Relaxed point defects in Ag2CdSiSe4 (I-42m)

Each is one defect in a periodic cell, named by the atoms that it adds and removes. Nearby atoms may have rearranged, and its site needn't be the most stable one. Unless it was free, the lattice is the bulk crystal's, which may come from another functional.

Cd in place of one Si atom (Ag12Cd7Se24Si5, charge -2), relaxed in r2SCAN:
48
Lattice="2.916 -8.7479 -6.0495 2.916 8.7479 -6.0495 8.7479 -2.916 6.0495" pbc="T T T"
Cd 5.803 -0.017 -12.001
Ag 5.821 -2.965 -9.141
Se 4.352 -1.445 -7.685
Se 7.284 1.445 -7.661
Se 7.091 -4.514 -7.433
Se 10.339 -1.347 -7.418
Se 4.514 4.548 -7.41
Si 5.813 -5.802 -6.056
Si 11.619 -0.031 -6.053
Cd 8.677 -2.922 -5.953
Cd 5.828 -0.034 -6.047
Si 5.84 5.821 -6.045
Cd 2.974 2.888 -5.916
Se 7.169 -7.103 -4.739
Se 10.341 -4.595 -4.713
Se 4.519 -4.5 -4.707
Se 10.389 1.314 -4.679
Se 7.179 4.565 -4.684
Se 12.917 -1.267 -4.629
Se 4.576 7.109 -4.635
Se 7.301 -1.438 -4.398
Se 4.426 1.445 -4.395
Ag 5.926 -8.728 -3.078
Ag 2.906 -5.757 -3.05
Ag 11.559 -2.908 -3.098
Ag 8.736 -5.827 -3.021
Ag 5.822 -2.99 -2.984
Ag 2.843 0.027 -2.964
Ag 8.884 -0.002 -2.974
Ag 5.878 3.028 -2.992
Se 7.487 1.631 -1.457
Se 9.977 -7.521 -1.42
Se 7.519 -4.202 -1.351
Se 4.185 -1.643 -1.411
Se 10.047 4.213 -1.375
Se 10.106 -1.623 -1.305
Se 1.55 1.628 -1.321
Cd 5.836 -5.85 -0.104
Cd 11.635 -5.84 -0.143
Cd 5.852 -0.006 -0.094
Si 8.799 -2.917 0.03
Si 8.735 2.897 -0.023
Se 9.997 1.602 1.347
Se 10.061 -4.235 1.404
Se 7.46 -1.618 1.374
Ag 8.756 -5.827 3.031
Ag 5.85 -2.89 3.033
Ag 8.755 -0.004 3.019

Cd in place of one Si atom (Ag12Cd7Se24Si5, charge -1, atomic moments summing to 0.7 μB), relaxed in r2SCAN:
48
Lattice="2.916 -8.7479 -6.0495 2.916 8.7479 -6.0495 8.7479 -2.916 6.0495" pbc="T T T"
Cd 5.808 -0.01 -12.008
Ag 5.814 -2.966 -9.128
Se 4.349 -1.47 -7.66
Se 7.314 1.462 -7.682
Se 7.086 -4.494 -7.444
Se 10.318 -1.342 -7.414
Se 4.522 4.528 -7.41
Si 5.797 -5.809 -6.061
Cd 5.858 -0.012 -6.063
Si 11.609 -0.026 -6.048
Si 5.841 5.811 -6.041
Cd 8.689 -2.926 -5.941
Cd 2.965 2.898 -5.916
Se 7.175 -7.085 -4.757
Se 10.355 -4.594 -4.702
Se 4.525 -4.494 -4.712
Se 10.376 1.311 -4.665
Se 7.173 4.556 -4.669
Se 12.909 -1.273 -4.63
Se 4.572 7.104 -4.633
Se 7.299 -1.432 -4.394
Se 4.431 1.443 -4.4
Ag 5.951 -8.732 -3.096
Ag 2.902 -5.758 -3.063
Ag 11.58 -2.93 -3.075
Ag 8.731 -5.826 -3.02
Ag 5.81 -2.979 -2.984
Ag 2.85 0.023 -2.965
Ag 11.682 2.906 -3.012
Ag 5.857 3.023 -2.974
Ag 8.875 -0.011 -2.948
Se 7.486 1.642 -1.455
Se 9.964 -7.53 -1.43
Se 7.517 -4.193 -1.367
Se 4.176 -1.648 -1.412
Se 10.059 4.228 -1.39
Se 10.124 -1.636 -1.323
Se 1.551 1.63 -1.339
Cd 11.594 -5.868 -0.12
Cd 5.851 -5.832 -0.088
Cd 5.85 -0.017 -0.099
Si 8.794 -2.929 0.03
Si 8.747 2.917 -0.035
Se 10.062 -4.234 1.405
Se 7.466 -1.616 1.363
Se 9.992 1.616 1.352
Ag 5.84 -2.874 3.036
Ag 8.748 -0.007 3.013

Si in place of one Se atom (Ag12Cd6Se23Si7, charge -2), relaxed in r2SCAN:
48
Lattice="2.916 -8.7479 -6.0495 2.916 8.7479 -6.0495 8.7479 -2.916 6.0495" pbc="T T T"
Cd 5.855 0.016 -11.918
Ag 5.857 -2.811 -9.079
Ag 8.828 0.01 -8.797
Ag 5.757 2.94 -8.707
Si 7.057 1.201 -7.746
Se 7.106 -4.557 -7.449
Se 4.461 -1.366 -7.39
Se 10.489 -1.436 -7.414
Se 4.4 4.726 -7.429
Cd 8.525 2.658 -6.323
Si 5.91 0.051 -6.185
Cd 2.989 2.888 -6.053
Si 5.825 -5.843 -6.035
Cd 8.691 -2.891 -6.023
Si 11.662 -0.042 -6.02
Si 5.829 5.847 -6.015
Se 7.124 -7.163 -4.679
Se 10.368 -4.55 -4.654
Se 4.55 1.249 -4.667
Se 10.366 1.291 -4.705
Se 7.151 4.532 -4.711
Se 4.488 -4.636 -4.632
Se 7.051 -1.333 -4.638
Se 13.021 -1.18 -4.577
Se 4.67 7.194 -4.579
Ag 11.75 -2.922 -3.063
Ag 8.747 -0.035 -3.112
Ag 5.821 2.937 -3.095
Ag 8.683 -5.802 -3.024
Ag 5.82 -3.018 -3.031
Ag 2.952 0.039 -2.986
Se 9.989 -7.479 -1.403
Se 4.218 -1.646 -1.4
Se 10.065 -1.607 -1.423
Se 1.599 1.61 -1.367
Se 7.497 1.657 -1.44
Se 7.442 -4.22 -1.324
Se 10.06 4.262 -1.326
Cd 5.841 0.031 -0.068
Cd 11.644 -5.91 0.01
Si 8.773 -2.902 -0.04
Si 8.76 2.927 0.002
Se 7.51 -1.565 1.346
Se 10.068 -4.157 1.376
Se 10.074 1.648 1.38
Ag 8.632 -5.713 2.905
Ag 5.923 -2.958 2.899
Ag 8.782 0.05 3.041

Si in place of one Se atom (Ag12Cd6Se23Si7, charge -1, atomic moments summing to 0.5 μB), loosely relaxed in r2SCAN:
48
Lattice="2.916 -8.7479 -6.0495 2.916 8.7479 -6.0495 8.7479 -2.916 6.0495" pbc="T T T"
Ag 5.835 -2.848 -9.014
Se 7.156 -4.563 -7.498
Se 10.191 -1.105 -7.493
Se 4.748 4.355 -7.468
Se 4.465 -1.324 -7.389
Si 7.151 1.299 -7.376
Si 5.851 -5.81 -6.088
Cd 8.711 -2.868 -6.085
Si 11.611 0.019 -6.055
Cd 2.972 2.891 -6.053
Si 5.837 -0.006 -6.044
Cd 8.647 2.814 -6.049
Si 5.865 5.783 -6.032
Se 7.153 -7.104 -4.71
Se 4.548 -4.533 -4.706
Se 10.389 -4.503 -4.709
Se 12.91 -1.311 -4.71
Se 4.521 7.091 -4.709
Se 7.07 -1.356 -4.602
Se 4.507 1.24 -4.599
Se 10.472 1.347 -4.597
Se 7.206 4.649 -4.584
Ag 5.455 -8.437 -3.164
Ag 3.232 -6.235 -3.152
Ag 8.769 0.005 -3.124
Ag 5.899 2.91 -3.133
Ag 8.759 -5.763 -3.044
Ag 5.841 -2.996 -2.955
Ag 11.658 -2.888 -2.985
Ag 2.871 -0.032 -2.994
Ag 8.705 5.996 -2.851
Ag 11.812 2.809 -2.834
Se 10.04 4.201 -1.45
Se 10.007 -7.483 -1.426
Se 4.199 -1.644 -1.388
Se 10.009 -1.601 -1.364
Se 7.478 1.619 -1.421
Se 1.609 1.653 -1.407
Se 7.461 -4.245 -1.314
Cd 11.581 -5.855 -0.004
Si 8.744 -2.923 0.027
Cd 5.852 -0.019 -0.032
Si 8.755 2.924 -0.029
Se 9.994 -4.23 1.436
Se 7.449 -1.626 1.414
Se 10.089 1.674 1.353
Ag 8.778 0.048 2.958
Cd 8.737 -2.916 6.035

Si in place of one Ag atom (Ag11Cd6Se24Si7, charge +3), relaxed in r2SCAN:
48
Lattice="2.916 -8.7479 -6.0495 2.916 8.7479 -6.0495 8.7479 -2.916 6.0495" pbc="T T T"
Ag 8.804 -0.132 -9.084
Si 5.82 2.909 -9.073
Ag 5.862 -3.009 -9.049
Se 6.991 1.364 -7.705
Se 4.649 4.393 -7.685
Se 4.51 -1.402 -7.426
Se 10.469 -1.33 -7.356
Se 6.993 -4.54 -7.231
Si 5.66 0.012 -6.074
Cd 8.765 -2.934 -5.986
Cd 3.036 8.595 -6.019
Si 5.812 -5.989 -5.936
Se 7.108 -1.163 -4.769
Se 10.282 1.281 -4.677
Se 4.512 1.389 -4.689
Se 7.17 4.43 -4.695
Se 4.615 6.914 -4.685
Se 10.466 -4.496 -4.645
Se 7.156 -7.165 -4.547
Se 4.416 -4.645 -4.383
Se 13.085 -1.189 -4.42
Ag 5.864 -2.772 -3.068
Ag 11.598 2.874 -3.084
Ag 8.885 -5.813 -3.032
Ag 11.726 -2.95 -2.956
Ag 8.618 0.048 -2.981
Ag 2.864 0.117 -3.034
Ag 8.763 5.792 -3.046
Ag 5.724 3.035 -2.935
Se 7.486 -4.174 -1.508
Se 9.966 -1.645 -1.498
Se 10.114 -7.485 -1.375
Se 4.202 -1.559 -1.438
Se 7.418 1.726 -1.398
Se 10.097 4.221 -1.39
Se 1.537 1.631 -1.31
Cd 5.931 -5.764 -0.105
Cd 11.527 -0.096 -0.07
Si 8.747 -8.635 0.01
Si 3.105 -2.959 -0.044
Si 8.71 -2.892 -0.037
Cd 5.874 0.035 -0.005
Si 8.784 2.934 -0.01
Cd 11.517 -5.758 0.068
Se 10.098 1.629 1.342
Se 9.974 -4.131 1.433
Se 7.426 -1.625 1.368
Ag 8.783 -0.001 2.922

Si in place of one Ag atom (Ag11Cd6Se24Si7, charge +2, atomic moments summing to 0.7 μB), relaxed in r2SCAN:
48
Lattice="2.916 -8.7479 -6.0495 2.916 8.7479 -6.0495 8.7479 -2.916 6.0495" pbc="T T T"
Ag 5.843 -2.971 -9.061
Ag 8.782 -0.052 -9.083
Se 4.595 4.457 -7.567
Se 7.057 1.289 -7.532
Se 4.532 -1.36 -7.421
Se 10.414 -1.323 -7.403
Se 7.063 -4.54 -7.335
Si 5.824 -5.912 -6.002
Cd 8.763 -2.938 -6
Si 5.746 -0.025 -6.027
Cd 2.986 8.66 -6.038
Se 7.113 -1.256 -4.681
Se 4.535 1.338 -4.666
Se 10.308 1.263 -4.667
Se 7.152 4.489 -4.686
Se 4.582 7.013 -4.666
Se 7.138 -7.126 -4.598
Se 10.46 -4.5 -4.642
Se 13.025 -1.213 -4.556
Se 4.474 -4.571 -4.549
Ag 11.624 2.873 -3.08
Si 2.928 -5.835 -3.024
Ag 8.849 -5.804 -3.045
Ag 5.821 -2.856 -3.017
Ag 11.746 -2.912 -2.979
Ag 8.656 0.032 -2.972
Ag 2.874 0.092 -3.033
Ag 5.781 2.994 -2.988
Se 7.472 -4.206 -1.456
Se 9.99 -1.655 -1.459
Se 10.07 -7.48 -1.395
Se 4.181 -1.579 -1.421
Se 1.564 1.642 -1.351
Se 7.428 1.695 -1.387
Se 10.083 4.209 -1.394
Cd 5.888 -5.803 -0.056
Si 8.731 -8.685 -0.012
Cd 11.551 -5.775 0.021
Si 3.017 -2.934 -0.019
Si 8.717 -2.91 -0.021
Cd 11.576 -0.087 -0.04
Cd 5.845 0.021 -0.006
Si 8.777 2.927 -0.004
Se 9.995 -4.158 1.422
Se 7.433 -1.626 1.369
Se 10.085 1.623 1.354
Ag 8.765 0.002 2.943
Ag 5.853 -2.944 3.013

Si in place of one Cd atom (Ag12Cd5Se24Si7, charge +2), relaxed in r2SCAN:
48
Lattice="2.916 -8.7479 -6.0495 2.916 8.7479 -6.0495 8.7479 -2.916 6.0495" pbc="T T T"
Ag 5.82 -2.849 -9.028
Ag 8.685 0.032 -9.047
Ag 5.864 2.834 -9.009
Se 6.961 -4.691 -7.465
Se 10.33 -1.368 -7.466
Se 4.511 4.542 -7.467
Se 4.537 -1.285 -7.382
Se 7.138 1.291 -7.326
Cd 8.636 -3.005 -6.069
Cd 2.922 2.86 -6.053
Si 5.818 -0.015 -5.972
Cd 8.76 2.919 -5.951
Si 5.757 -5.902 -5.939
Se 13.169 -1.497 -4.785
Se 4.331 7.327 -4.774
Se 7.13 -7.173 -4.648
Se 4.49 -4.574 -4.611
Se 10.375 -4.508 -4.635
Se 7.128 -1.32 -4.622
Se 10.532 1.166 -4.642
Se 4.55 1.305 -4.588
Se 7.021 4.71 -4.63
Ag 2.845 -0.013 -3.077
Ag 8.74 -5.82 -3.015
Ag 5.829 -2.92 -3.006
Ag 11.735 -2.925 -3.027
Ag 8.751 0.018 -3.048
Ag 5.863 2.965 -3.024
Se 10.065 -7.517 -1.461
Se 10.055 -1.631 -1.457
Se 7.421 -4.245 -1.388
Se 4.19 -1.559 -1.433
Se 7.619 1.792 -1.442
Se 1.411 1.394 -1.281
Se 10.235 4.415 -1.293
Si 8.779 -8.823 -0.117
Si 2.88 -2.854 -0.103
Si 8.762 -2.923 -0.071
Cd 5.904 0.086 -0.098
Cd 11.643 -5.87 -0.016
Si 11.654 5.819 -0.004
Si 8.818 2.968 0.111
Se 10.026 -4.211 1.326
Se 7.475 -1.591 1.277
Se 10.099 1.628 1.427
Ag 8.782 -5.775 3
Ag 5.915 -2.827 2.972
Ag 8.762 -0.085 2.979

Si in place of one Cd atom (Ag12Cd5Se24Si7, charge +1, atomic moments summing to 0.6 μB), relaxed in r2SCAN:
48
Lattice="2.916 -8.7479 -6.0495 2.916 8.7479 -6.0495 8.7479 -2.916 6.0495" pbc="T T T"
Si 5.82 -0.015 -11.873
Ag 5.877 -2.826 -9.069
Ag 8.652 -0.017 -9.096
Ag 5.803 2.793 -9.077
Se 6.967 -4.683 -7.471
Se 10.301 -1.318 -7.47
Se 4.564 4.505 -7.468
Se 4.537 -1.299 -7.413
Se 7.125 1.289 -7.382
Cd 8.655 -2.994 -6.092
Si 5.739 -5.924 -5.979
Si 5.824 -0.01 -6.014
Cd 2.937 2.887 -6.045
Cd 8.763 2.921 -5.979
Se 12.986 -1.334 -4.813
Se 4.507 7.148 -4.795
Se 7.11 -7.176 -4.66
Se 7.126 -1.317 -4.654
Se 4.485 -4.589 -4.634
Se 10.391 -4.492 -4.646
Se 4.541 1.276 -4.602
Se 10.432 1.295 -4.632
Se 7.152 4.603 -4.624
Ag 8.735 -5.813 -3.067
Ag 5.818 -2.933 -3.047
Ag 11.755 -2.881 -3.04
Ag 2.828 -0.015 -3.031
Ag 8.741 0.008 -3.049
Ag 5.847 2.951 -3.033
Se 10.017 -7.479 -1.466
Se 7.441 -4.223 -1.421
Se 4.226 -1.598 -1.431
Se 10.061 -1.617 -1.441
Se 7.602 1.779 -1.422
Se 1.392 1.384 -1.24
Se 10.256 4.422 -1.233
Si 8.686 -8.724 -0.083
Si 2.98 -2.949 -0.068
Si 8.757 -2.919 -0.072
Cd 5.895 0.073 -0.09
Cd 11.634 -5.877 -0.033
Si 8.834 2.985 0.092
Se 10.029 -4.208 1.327
Se 7.476 -1.596 1.298
Se 10.086 1.634 1.439
Ag 5.937 -2.823 3.038
Ag 8.76 -0.082 3.017
Ag 8.8 -5.753 3.059
